Relaxed structures: I4/mmm In(101) on P63/mcm Y5Ge3(0001)

7 cells of In(101) on 1 of Y5Ge3(0001), with [1-5-1] along [11-20]; the film is strained by −3.2% and −3.8% in the plane and +5.5% along its normal. The learned potential PET-MAD placed the film on the substrate, for up to three pairs of terminations. DFT then relaxed up to 6 Å on each side of the interface, with the rest of the substrate held and the rest of the film rigid, and the same atoms of each slab alone.

The interface (Ge12In35Y20), relaxed in r2SCAN+rVV10:
67
Lattice="8.4734 0 0 -4.2367 7.3382 0 0 0 38.4" pbc="T T F"
Y 1.148 1.993 7.002
Y 5.385 5.347 7
Y 1.937 7.337 7.005
Ge 3.178 0 7.128
Ge 6.881 2.754 7.131
Ge 2.644 4.581 7.13
Y 4.235 2.445 8.388
Y -0.002 4.892 8.387
Y 2.085 0 10.09
Ge 5.152 0 10.074
Y -1.04 1.806 10.092
Ge 1.665 2.878 10.071
Ge -2.573 4.461 10.073
Y 3.194 5.534 10.09
Y 4.237 2.446 11.681
Y 0 4.892 11.681
Y 1.039 1.796 13.263
Ge -1.67 2.894 13.299
Ge 2.576 4.454 13.31
Y -3.205 5.554 13.27
Ge -0.892 7.335 13.303
Y 2.177 7.337 13.254
Y 4.237 2.423 14.903
Y -0.004 4.91 14.906
Ge 5.077 0.002 16.375
Y -1.026 1.818 16.36
Ge 1.698 2.957 16.391
Ge -2.527 4.382 16.361
Y 3.198 5.499 16.399
Y 2.059 0.007 16.473
Y 4.334 2.362 18.287
Y -0.012 5.004 18.305
In 6.614 0.047 18.914
In 1.087 2.014 18.994
In 5.368 5.33 19.005
In 2.691 4.59 19.89
In 2.974 0.04 19.992
In -1.502 2.745 20.15
In 4.298 7.159 21.442
In 4.388 2.324 21.585
In 0.118 5.253 21.655
In 2.849 4.579 22.923
In 0.175 2.48 23.135
In 6.003 0.257 23.168
In 2.62 0.352 23.178
In -2.428 4.535 23.268
In 7.328 0.986 25.847
In 1.88 2.034 25.847
In 4.907 3.082 25.847
In -0.541 4.13 25.847
In 2.486 5.179 25.847
In -2.962 6.227 25.847
In 0.065 7.275 25.847
In 0.672 0.62 28.658
In 3.698 1.668 28.658
In 6.724 2.717 28.658
In 1.277 3.765 28.658
In 4.304 4.813 28.658
In -1.144 5.862 28.658
In 1.883 6.91 28.658
In 2.498 0.254 31.455
In 5.524 1.302 31.455
In 0.077 2.351 31.455
In 3.103 3.399 31.455
In -2.344 4.447 31.455
In 0.682 5.496 31.455
In 3.708 6.544 31.455

The strained slab of I4/mmm In(101) alone (In35), relaxed in r2SCAN+rVV10:
35
Lattice="8.4734 0 0 -4.2367 7.3382 0 0 0 25.6" pbc="T T F"
In 0.946 0.55 7.412
In 3.97 1.6 7.425
In -1.474 2.647 7.423
In 1.551 3.698 7.414
In 4.577 4.743 7.422
In -0.87 5.792 7.424
In 2.157 6.842 7.421
In 2.647 0.141 10.14
In 5.674 1.188 10.143
In 0.229 2.236 10.137
In 3.252 3.287 10.14
In -2.194 4.333 10.142
In 0.834 5.38 10.14
In 3.86 6.432 10.138
In 7.397 1 12.806
In 1.95 2.048 12.806
In 4.976 3.096 12.806
In -0.471 4.145 12.806
In 2.555 5.193 12.806
In -2.892 6.241 12.806
In 0.134 7.29 12.806
In 0.741 0.634 15.617
In 3.768 1.683 15.617
In 6.794 2.731 15.617
In 1.347 3.779 15.617
In 4.373 4.828 15.617
In -1.074 5.876 15.617
In 1.952 6.924 15.617
In 2.567 0.268 18.414
In 5.594 1.317 18.414
In 0.146 2.365 18.414
In 3.172 3.413 18.414
In -2.275 4.462 18.414
In 0.752 5.51 18.414
In 3.778 6.558 18.414

The interface (Ge12In35Y20), relaxed in r2SCAN+rVV10:
67
Lattice="8.4734 0 0 -4.2367 7.3382 0 0 0 38.4" pbc="T T F"
Y 4.237 2.449 6.62
Ge 3.337 0.127 8.084
Ge 6.695 2.821 8.087
Ge 2.681 4.383 8.087
Y 0.992 1.869 8.238
Y -3.112 5.542 8.236
Y 2.125 7.264 8.231
Y -0.001 4.894 9.473
Y 4.236 2.442 9.751
Ge 1.64 2.892 11.242
Ge -2.548 4.474 11.241
Ge 0.914 7.309 11.244
Y -1.029 1.789 11.305
Y 3.2 5.551 11.303
Y -2.173 7.334 11.304
Y 4.237 2.446 12.853
Y 0 4.892 12.853
Ge 3.344 0.006 14.471
Y 1.03 1.81 14.476
Ge 6.794 2.886 14.454
Ge 2.586 4.447 14.47
Y -3.195 5.551 14.478
Y 2.176 7.329 14.464
Y 4.246 2.428 16.093
Y 0.009 4.889 16.061
Ge -2.491 4.476 17.439
Ge 1.611 2.936 17.468
Ge 0.896 7.246 17.48
Y 7.391 1.831 17.647
Y 3.218 5.465 17.629
Y 2.131 0.02 17.662
In 4.237 2.313 19.151
Y 0.03 4.893 19.478
In 0.894 1.756 20.225
In -3.087 5.553 20.162
In 2.308 7.242 20.185
In 2.764 4.308 20.844
In 3.328 0.149 20.938
In 6.571 2.805 20.859
In 4.227 7.323 22.94
In 1.21 6.219 23.124
In 0.46 3.151 23.224
In -1.798 5.303 23.162
In 5.962 1.886 23.534
In 3.8 4.218 23.521
In 2.862 1.278 23.566
In 1.565 0.096 26.142
In 4.591 1.144 26.142
In -0.856 2.192 26.142
In 2.17 3.241 26.142
In 5.197 4.289 26.142
In -0.25 5.337 26.142
In 2.776 6.386 26.142
In 6.409 0.779 28.953
In 0.962 1.827 28.953
In 3.988 2.875 28.953
In -1.459 3.923 28.953
In 1.567 4.972 28.953
In 4.594 6.02 28.953
In -0.854 7.068 28.953
In -0.238 0.412 31.75
In 2.788 1.461 31.75
In 5.814 2.509 31.75
In 0.367 3.557 31.75
In 3.393 4.606 31.75
In -2.054 5.654 31.75
In 0.972 6.702 31.75

The interface (Ge12In35Y20), relaxed in r2SCAN+rVV10:
67
Lattice="8.4734 0 0 -4.2367 7.3382 0 0 0 38.4" pbc="T T F"
Y 4.236 2.448 6.626
Y -0.004 4.887 6.626
Ge 6.75 2.98 7.999
Ge 2.515 4.354 7.993
Ge -0.791 7.335 7.988
Y 6.417 0 8.328
Y 1.03 1.784 8.331
Y -3.207 5.556 8.336
Y 4.238 2.44 9.793
Y 0.001 4.893 9.792
Ge 5.138 0 11.397
Ge 1.672 2.89 11.393
Ge -2.566 4.448 11.397
Y 2.053 0 11.521
Y -1.026 1.778 11.519
Y 3.208 5.559 11.519
Y 4.237 2.446 13.04
Y 0 4.892 13.04
Ge 3.345 0.013 14.618
Ge -1.675 2.909 14.646
Ge 2.569 4.453 14.607
Y 6.407 0.007 14.688
Y 1.039 1.816 14.671
Y -3.205 5.563 14.681
Y 4.222 2.467 16.332
Y 0.041 4.921 16.343
Ge 5.22 0.015 17.544
Ge -2.592 4.502 17.479
Ge 1.648 2.873 17.574
Y 7.37 1.905 17.842
Y -2.062 7.336 17.811
Y 3.209 5.539 17.987
In 3.4 2.335 19.874
In 0.491 3.624 20.133
In -2.327 4.963 20.204
In 0.282 6.76 20.218
In 0.251 0.353 20.402
In 6.19 2.001 20.964
In 2.926 5.12 21.154
In 1.553 2.082 22.76
In -2.264 6.215 23.085
In 4.397 0.815 23.208
In 7.528 0.039 23.373
In 0.863 5.223 23.432
In -1.356 3.2 23.483
In 4.091 3.894 23.525
In 2.05 0.478 26.159
In 7.498 1.526 26.159
In 4.471 2.574 26.159
In 1.445 3.623 26.159
In -1.581 4.671 26.159
In 3.866 5.719 26.159
In 0.84 6.768 26.159
In 0.222 0.138 28.97
In 5.669 1.187 28.97
In 2.643 2.235 28.97
In -0.383 3.283 28.97
In 5.064 4.332 28.97
In 2.038 5.38 28.97
In -0.989 6.428 28.97
In 3.844 0.854 31.767
In 0.818 1.903 31.767
In 6.265 2.951 31.767
In 3.239 3.999 31.767
In 0.213 5.048 31.767
In -2.814 6.096 31.767
In 2.634 7.144 31.767
